Computed properties of MgInNH2 (P-6m2)

MgInNH2 was derived from CaScNH2 (P-6m2; itself a randomly generated crystal) by replacing Sc by In, then replacing Ca by Mg.

Method
rev-vdW-DF2: plane-wave DFT (VASP), gave the structure

Computing times, on virtual CPUs of a shared server
Method | k-points | One run
rev-vdW-DF2 (VASP) | 13×13×5 | 3.2 min on 1 CPU
TPSS (VASP) | 13×13×5 | 7.6 min on 1 CPU
One run is the wall time to compute the 5-atom cell from scratch, at fixed geometry with those k-points, plus any analysis of its bands, orbitals and charges, which differs between methods.

A machine-learned potential finds that this structure, once disturbed, distorts and gains at least 483 meV per atom.

Structure
{"space_group": "P-6m2 (No. 187)", "abc_angstrom": [3.447, 3.447, 9.175], "angles": [90, 90, 120], "sites": [["H", "2g", 0, 0, 0.3723], ["N", "1a", 0, 0, 0], ["Mg", "1f", 0.6667, 0.3333, 0.5], ["In", "1c", 0.3333, 0.6667, 0]]}

Mg has 6 H at 2.31 Å; In has 3 N at 1.99 Å.

Properties
Method | Formation energy (eV/atom) | Volume per atom (Å³)
rev-vdW-DF2 | 0.474 | 18.88

It has no band gap in rev-vdW-DF2.

Stability
In rev-vdW-DF2 it is unstable against its elements.